Relaxed structures: Fm-3m SnTe(111) on R3m InGaZnO4(11-20)

6 cells of SnTe(111) on 2 of InGaZnO4(11-20), with [10-1] along [1-10-1]; the film is strained by −1.3% and −4.5% in the plane and +3.6% along its normal. The learned potential PET-MAD placed the film on the substrate, for up to three pairs of terminations. DFT then relaxed up to 6 Å on each side of the interface, with the rest of the substrate held and the rest of the film rigid, and the same atoms of each slab alone.

The interface (22 Ga, 22 In, 88 O, 42 Sn, 42 Te and 22 Zn atoms), relaxed in r2SCAN+rVV10:
238
Lattice="1.911 8.5737 0 -11.4659 0 0 0 0 57.6" pbc="T T F"
O -7.577 4.18 6.558
O -1.844 4.18 6.558
O -7.63 7.833 6.587
O -1.897 7.833 6.587
O -5.42 2.14 6.668
O 0.313 2.14 6.668
O -9.683 5.733 6.701
O -3.95 5.733 6.701
In -9.531 3.436 6.815
In -3.798 3.436 6.815
Ga -7.837 6.018 6.829
Ga -2.104 6.018 6.829
Zn -11.1 0.28 6.927
Zn -5.367 0.28 6.927
O -8.553 2 8.228
O -2.82 2 8.228
In -6.665 3.05 8.229
In -0.932 3.05 8.229
O -4.706 8.067 8.196
O 1.027 8.067 8.196
Zn -6.638 8.566 8.21
Zn -0.905 8.566 8.21
Ga -4.809 6.088 8.31
Ga 0.924 6.088 8.31
O -6.696 6.097 8.373
O -0.963 6.097 8.373
O -4.853 4.138 8.542
O 0.88 4.138 8.542
O -7.597 8.072 9.922
O -1.864 8.072 9.922
O -5.755 1.94 9.958
O -0.022 1.94 9.958
In -9.554 2.963 9.985
In -3.821 2.963 9.985
O -7.678 4.095 9.952
O -1.945 4.095 9.952
Ga -7.65 6.053 9.989
Ga -1.917 6.053 9.989
O -9.55 6.177 9.967
O -3.817 6.177 9.967
Zn -9.534 8.552 9.978
Zn -3.801 8.552 9.978
Zn -8.599 0.006 11.614
Zn -2.867 0.006 11.614
O -8.599 1.974 11.614
O -2.867 1.974 11.614
In -6.688 3.033 11.614
In -0.956 3.033 11.614
O -10.51 4.107 11.614
O -4.777 4.107 11.614
O -6.688 6.074 11.614
Ga -4.777 6.055 11.614
O -0.956 6.074 11.614
Ga 0.956 6.055 11.614
O -4.777 8.024 11.614
O 0.956 8.024 11.614
Zn -5.733 0.006 13.269
Zn 0 0.006 13.269
O -5.733 1.974 13.269
O 0 1.974 13.269
In -9.555 3.033 13.269
In -3.822 3.033 13.269
O -7.644 4.107 13.269
O -1.911 4.107 13.269
O -9.555 6.074 13.269
Ga -7.644 6.055 13.269
O -3.822 6.074 13.269
Ga -1.911 6.055 13.269
O -7.644 8.024 13.269
O -1.911 8.024 13.269
Zn -8.599 0.006 14.924
Zn -2.867 0.006 14.924
O -8.599 1.974 14.924
O -2.867 1.974 14.924
In -6.688 3.033 14.924
In -0.956 3.033 14.924
O -10.51 4.107 14.924
O -4.777 4.107 14.924
O -6.688 6.074 14.924
Ga -4.777 6.055 14.924
O -0.956 6.074 14.924
Ga 0.956 6.055 14.924
O -4.777 8.024 14.924
O 0.956 8.024 14.924
Zn -5.733 0.006 16.579
Zn 0 0.006 16.579
O -5.733 1.974 16.579
O 0 1.974 16.579
In -9.555 3.033 16.579
In -3.822 3.033 16.579
O -7.644 4.107 16.579
O -1.911 4.107 16.579
O -9.555 6.074 16.579
Ga -7.644 6.055 16.579
O -3.822 6.074 16.579
Ga -1.911 6.055 16.579
O -7.644 8.024 16.579
O -1.911 8.024 16.579
Zn -8.599 0.006 18.234
Zn -2.867 0.006 18.234
O -8.599 1.974 18.234
O -2.867 1.974 18.234
In -6.688 3.033 18.234
In -0.956 3.033 18.234
O -10.51 4.107 18.234
O -4.777 4.107 18.234
O -6.688 6.074 18.234
Ga -4.777 6.055 18.234
O -0.956 6.074 18.234
Ga 0.956 6.055 18.234
O -4.777 8.024 18.234
O 0.956 8.024 18.234
Zn -5.726 0.043 19.835
Zn -11.449 0.018 19.856
O -5.701 2 19.884
O -0.015 1.978 19.9
In -9.568 3.022 19.88
In -3.8 3.056 19.909
O -7.654 4.087 19.878
O -1.899 4.108 19.902
O -3.825 6.012 19.886
O -9.552 6.098 19.885
Ga -7.65 6.053 19.877
Ga -1.922 6.053 19.858
O -7.643 8.029 19.882
O -1.926 8.039 19.887
O -4.865 8.033 21.373
Zn -2.804 0.003 21.494
Zn -8.61 0.076 21.533
In -6.679 3.001 21.523
O -10.517 4.148 21.482
O -6.7 5.964 21.508
Ga -4.819 6.041 21.527
O -0.938 6.153 21.474
O -8.635 2.046 21.596
O -2.828 1.97 21.567
In -0.949 3.101 21.603
Ga 0.974 6.065 21.563
O 1.016 8.018 21.583
O -4.741 4.058 21.661
Zn -11.217 0.281 22.934
Ga -2.072 6.075 23.012
Zn -3.844 8.407 23.025
O 0.091 2.11 23.15
O -3.894 6.374 23.117
O -7.664 7.913 23.076
O -5.977 1.726 23.169
In -9.58 3.229 23.203
O -1.92 4.277 23.203
O -9.581 5.792 23.245
Ga -7.656 6.039 23.169
In -3.669 3.06 23.296
O -7.484 4.098 23.268
O -1.78 7.954 23.268
Sn -2.909 0.656 24.827
Sn -6.323 3.08 24.767
Sn 1.501 7.123 25.023
Te -8.835 2.129 25.774
Te -7.287 6.377 25.979
Te -0.025 5.277 26.579
Te -3.05 8.317 26.643
Te -0.711 1.104 27.043
Te -3.788 3.972 26.994
Sn -8.847 4.457 27.668
Sn -5.541 2.091 28.506
Sn -0.57 7.696 28.476
Sn -1.547 3.398 28.749
Sn -4.717 6.199 28.655
Sn -9.85 0.47 28.791
Te -3.282 1.557 30.471
Te -10.45 2.914 30.533
Te -2.304 5.887 30.538
Te -9.558 7.225 30.474
Te -6.37 4.482 30.577
Te -7.288 0.174 30.692
Sn -0.727 1.113 32.374
Sn -8.053 2.542 32.374
Sn -3.912 3.971 32.374
Sn 0.228 5.4 32.374
Sn -7.097 6.829 32.374
Sn -2.957 8.258 32.374
Te -9.751 0.637 34.269
Te -5.611 2.066 34.269
Te -1.47 3.495 34.269
Te -8.796 4.923 34.269
Te -4.655 6.353 34.269
Te -0.515 7.781 34.269
Sn -7.31 0.16 36.164
Sn -3.169 1.589 36.164
Sn -10.495 3.018 36.164
Sn -6.354 4.447 36.164
Sn -2.214 5.876 36.164
Sn -9.539 7.305 36.164
Te -0.727 1.113 38.059
Te -8.053 2.542 38.059
Te -3.912 3.971 38.059
Te 0.228 5.4 38.059
Te -7.097 6.829 38.059
Te -2.957 8.258 38.059
Sn -9.751 0.637 39.954
Sn -5.611 2.066 39.954
Sn -1.47 3.495 39.954
Sn -8.796 4.923 39.954
Sn -4.655 6.353 39.954
Sn -0.515 7.781 39.954
Te -7.31 0.16 41.848
Te -3.169 1.589 41.848
Te -10.495 3.018 41.848
Te -6.354 4.447 41.848
Te -2.214 5.876 41.848
Te -9.539 7.305 41.848
Sn -0.727 1.113 43.743
Sn -8.053 2.542 43.743
Sn -3.912 3.971 43.743
Sn 0.228 5.4 43.743
Sn -7.097 6.829 43.743
Sn -2.957 8.258 43.743
Te -5.597 2.076 45.591
Te -8.782 4.934 45.591
Te -0.501 7.792 45.591
Te -9.713 0.676 45.697
Te -1.432 3.534 45.697
Te -4.617 6.392 45.697
Sn -7.222 0.245 47.389
Sn -10.407 3.103 47.389
Sn -2.126 5.96 47.389
Sn -3.083 1.682 47.721
Sn -6.268 4.54 47.721
Sn -9.453 7.398 47.721
Te -0.662 1.178 49.439
Te -3.847 4.036 49.439
Te -7.032 6.894 49.439
Te -7.978 2.618 49.555
Te 0.303 5.475 49.555
Te -2.882 8.333 49.555
Sn -5.462 2.215 51.049
Sn -8.647 5.073 51.049
Sn -0.366 7.931 51.049

The strained slab of Fm-3m SnTe(111) alone (42 Sn and 42 Te atoms), relaxed in r2SCAN+rVV10:
84
Lattice="1.911 8.5737 0 -11.4659 0 0 0 0 40.32" pbc="T T F"
Sn -3.372 1.392 7.299
Sn -6.556 4.249 7.299
Sn -9.741 7.107 7.299
Te -0.816 1.035 8.732
Te -4 3.893 8.733
Te -7.185 6.75 8.732
Te -8.2 2.387 8.821
Te 0.081 5.245 8.821
Te -3.104 8.103 8.821
Sn -5.746 1.928 10.522
Sn -8.931 4.786 10.521
Sn -0.65 7.644 10.522
Sn -9.874 0.515 10.889
Sn -1.593 3.373 10.889
Sn -4.778 6.231 10.889
Te -7.375 0.098 12.568
Te -3.241 1.516 12.639
Te -10.56 2.956 12.568
Te -6.426 4.373 12.639
Te -2.279 5.814 12.568
Te -9.611 7.231 12.639
Sn -0.762 1.072 14.476
Sn -8.087 2.501 14.476
Sn -3.947 3.93 14.476
Sn 0.194 5.359 14.476
Sn -7.132 6.788 14.476
Sn -2.991 8.217 14.476
Te -9.786 0.596 16.371
Te -5.645 2.025 16.371
Te -1.505 3.454 16.371
Te -8.83 4.883 16.371
Te -4.69 6.312 16.371
Te -0.549 7.741 16.371
Sn -7.344 0.12 18.266
Sn -3.204 1.549 18.266
Sn -10.529 2.978 18.266
Sn -6.388 4.407 18.266
Sn -2.248 5.836 18.266
Sn -9.573 7.264 18.266
Te -0.762 1.072 20.161
Te -8.087 2.501 20.161
Te -3.947 3.93 20.161
Te 0.194 5.359 20.161
Te -7.132 6.788 20.161
Te -2.991 8.217 20.161
Sn -9.786 0.596 22.055
Sn -5.645 2.025 22.055
Sn -1.505 3.454 22.055
Sn -8.83 4.883 22.055
Sn -4.69 6.312 22.055
Sn -0.549 7.741 22.055
Te -7.344 0.12 23.95
Te -3.204 1.549 23.95
Te -10.529 2.978 23.95
Te -6.388 4.407 23.95
Te -2.248 5.836 23.95
Te -9.573 7.264 23.95
Sn -0.762 1.072 25.845
Sn -8.087 2.501 25.845
Sn -3.947 3.93 25.845
Sn 0.194 5.359 25.845
Sn -7.132 6.788 25.845
Sn -2.991 8.217 25.845
Te -5.631 2.036 27.693
Te -8.816 4.894 27.693
Te -0.535 7.752 27.693
Te -9.747 0.635 27.799
Te -1.466 3.493 27.799
Te -4.651 6.351 27.799
Sn -7.257 0.204 29.491
Sn -10.442 3.062 29.491
Sn -2.161 5.92 29.491
Sn -3.118 1.641 29.823
Sn -6.303 4.499 29.823
Sn -9.488 7.357 29.823
Te -0.697 1.137 31.541
Te -3.882 3.995 31.541
Te -7.067 6.853 31.541
Te -8.012 2.577 31.657
Te 0.269 5.435 31.657
Te -2.916 8.293 31.657
Sn -5.497 2.175 33.151
Sn -8.681 5.033 33.151
Sn -0.401 7.891 33.151
